Relaxed surfaces of ScV6Ge6 (P6/mmm)

Miller indices refer to the conventional cell with roughly a = 5.2 Å, c = 8.5 Å. A slab's termination, or an adsorbate's site, needn't be the most stable one. Unless it was free, the lattice is the bulk crystal's, which may come from another functional.

A (0001) slab (12 Ge, 2 Sc and 12 V atoms), relaxed in r2SCAN with the first 13 atoms held:
26
Lattice="5.1673 0 0 -2.5837 4.475 0 0 0 30.2895" pbc="T T F"
Sc 0 0 11.661
Ge 2.584 1.492 11.661
Ge 0 2.983 11.661
V 2.584 0 13.768
V -1.292 2.238 13.768
V 1.292 2.238 13.768
Ge 0 0 14.417
Ge 2.584 1.492 15.873
Ge 0 2.983 15.873
Ge 0 0 17.329
V 2.584 0 17.978
V -1.292 2.238 17.978
V 1.292 2.238 17.978
Ge 2.584 1.492 7.313
Ge 0 2.983 7.313
Ge 0 0 9.019
V 2.584 0 9.5
V -1.292 2.238 9.5
V 1.292 2.238 9.5
Sc 0 0 20.086
Ge 2.584 1.492 20.093
Ge 0 2.983 20.093
V 2.584 0 22.175
V -1.292 2.238 22.175
V 1.292 2.238 22.175
Ge 0 0 22.848

A (10-10) slab (18 Ge, 3 Sc and 18 V atoms), relaxed in r2SCAN with the first 13 atoms held:
39
Lattice="5.1673 0 0 0 8.423 0 0 0 26.8334" pbc="T T F"
Ge 0 0 11.925
Ge 0 4.211 11.925
V 1.292 2.107 12.671
V 3.875 2.107 12.671
V 1.292 6.316 12.671
V 3.875 6.316 12.671
Ge 2.584 0 13.417
Ge 2.584 4.211 13.417
Sc 0 0 14.908
V 2.584 2.107 14.908
Ge 0 2.755 14.908
Ge 0 5.668 14.908
V 2.584 6.316 14.908
Ge 2.584 0 7.57
Ge 2.584 4.211 7.611
V 1.388 2.093 8.279
V 3.78 2.093 8.279
V 1.388 6.33 8.279
V 3.78 6.33 8.279
Ge 0 4.211 8.7
Ge 0 0 8.836
V 0 2.124 10.378
V 0 6.299 10.378
Sc 2.584 0 10.474
Ge 2.584 2.764 10.476
Ge 2.584 5.659 10.476
Ge 2.584 0 16.366
Ge 2.584 4.211 16.452
V 1.273 2.091 17.16
V 3.894 2.091 17.16
V 1.273 6.332 17.16
V 3.894 6.332 17.16
Ge 0 4.211 17.855
Ge 0 0 18.064
Sc 2.584 0 19.213
V 0 2.205 19.263
V 0 6.218 19.263
Ge 2.584 2.743 19.426
Ge 2.584 5.68 19.426

A (10-11) slab (18 Ge, 3 Sc and 18 V atoms), relaxed in r2SCAN:
39
Lattice="5.1673 0 0 2.5837 9.538 0 0 0 25.4384" pbc="T T F"
Ge 2.584 8.094 7.437
Ge 5.167 5.099 7.566
V 2.584 5.539 7.781
V 1.301 0.69 7.883
V 3.867 0.69 7.883
Ge 2.584 2.974 8.007
Sc 5.167 7.568 8.806
Ge 5.167 2.377 9.325
V 1.319 4.557 9.711
V 3.849 4.557 9.711
V 2.584 9.359 9.744
Ge 2.584 6.781 10.061
Ge 2.584 0.424 10.162
Ge 2.584 2.878 11.378
Ge 5.167 6.033 11.4
V 5.167 3.483 11.705
V 3.879 8.231 11.762
V 6.456 8.231 11.762
Ge 5.167 0.908 12.075
Sc 2.584 5.339 12.719
Ge 2.584 0.232 13.363
V 1.288 2.446 13.676
V 3.879 2.446 13.676
V 5.167 7.194 13.734
Ge 5.167 4.645 14.038
Ge 2.584 7.799 14.06
Ge 5.167 0.715 15.276
Ge 2.584 3.897 15.377
V 2.584 1.319 15.695
V 3.849 6.12 15.727
V 6.486 6.12 15.727
Ge 5.167 8.301 16.113
Sc 5.167 3.109 16.633
Ge 2.584 7.704 17.432
V 1.283 0.45 17.555
V 3.884 0.45 17.555
V 2.584 5.139 17.657
Ge 5.167 5.579 17.873
Ge 2.584 2.584 18.002

A (20-21) slab (30 Ge, 5 Sc and 30 V atoms), relaxed in r2SCAN with the first 23 atoms held:
65
Lattice="5.1673 0 0 2.5837 17.4302 0 0 0 26.0595" pbc="T T F"
Ge 5.167 11.445 11.054
Sc 2.584 6.992 11.415
Ge 5.167 2.538 11.775
V 1.292 0.313 11.956
V 3.875 0.313 11.956
V 5.167 9.028 11.956
Ge 2.584 9.654 12.122
Ge 5.167 15.515 12.135
Ge 5.167 6.609 12.856
Ge 2.584 12.47 12.87
V 1.292 4.381 13.036
V 3.875 4.381 13.036
V 5.167 13.096 13.036
Ge 2.584 2.155 13.217
Sc 2.584 15.132 13.577
Ge 5.167 10.679 13.938
V 1.292 8.454 14.118
V 3.875 8.454 14.118
V 5.167 17.169 14.118
Ge 5.167 0.365 14.284
Ge 2.584 6.226 14.298
Ge 5.167 3.18 15.032
Ge 5.167 14.749 15.019
Ge 2.584 3.557 7.602
V 1.346 1.316 7.748
V 3.821 1.316 7.748
Ge 2.584 16.591 7.802
Ge 2.584 7.723 8.639
Ge 5.167 13.689 8.643
Ge 5.167 3.343 8.676
V 2.584 14.202 8.732
V 1.381 5.495 8.776
V 3.786 5.495 8.776
Sc 5.167 16.365 9.24
Ge 2.584 11.81 9.552
V 5.167 0.946 9.754
Ge 5.167 7.406 9.823
V 3.797 9.58 9.888
V 6.538 9.58 9.888
Ge 2.584 1.552 10.019
Ge 2.584 4.297 10.739
Ge 2.584 15.927 10.658
V 5.167 4.955 10.812
V 3.853 13.685 10.864
V 6.482 13.685 10.864
V 2.584 3.781 15.239
V 3.855 12.521 15.211
V 6.479 12.521 15.211
Ge 2.584 10.272 15.366
Sc 5.167 5.876 15.784
Ge 2.584 1.379 16.2
V 2.584 7.909 16.241
V 3.853 16.595 16.31
V 6.482 16.595 16.31
Ge 5.167 8.608 16.415
Ge 2.584 14.317 16.595
Ge 2.584 5.536 17.22
Ge 5.167 11.236 17.21
V 2.584 11.874 17.208
V 1.303 3.351 17.253
V 3.865 3.351 17.253
Ge 5.167 1.108 17.615
Sc 5.167 13.865 17.712
V 2.584 16.134 18.33
Ge 5.167 16.427 18.578
